Relaxed surfaces of NbTi2B4Zn (P-6m2)

Miller indices refer to the conventional cell with roughly a = 3.1 Å, c = 10.7 Å. A slab's termination, or an adsorbate's site, needn't be the most stable one. Unless it was free, the lattice is the bulk crystal's, which may come from another functional.

A (0001) slab (4 B, 1 Nb, 2 Ti and 1 Zn atoms), relaxed in r2SCAN with the first 4 atoms held:
8
Lattice="3.0581 0 0 -1.5291 2.6484 0 0 0 23.3752" pbc="T T F"
Ti 0 0 9.598
B 1.529 0.883 11.085
B 0 1.766 11.102
Nb 0 0 12.792
Zn 0 1.766 7.5
B 1.529 0.883 14.489
B 0 1.766 14.49
Ti 0 0 15.969
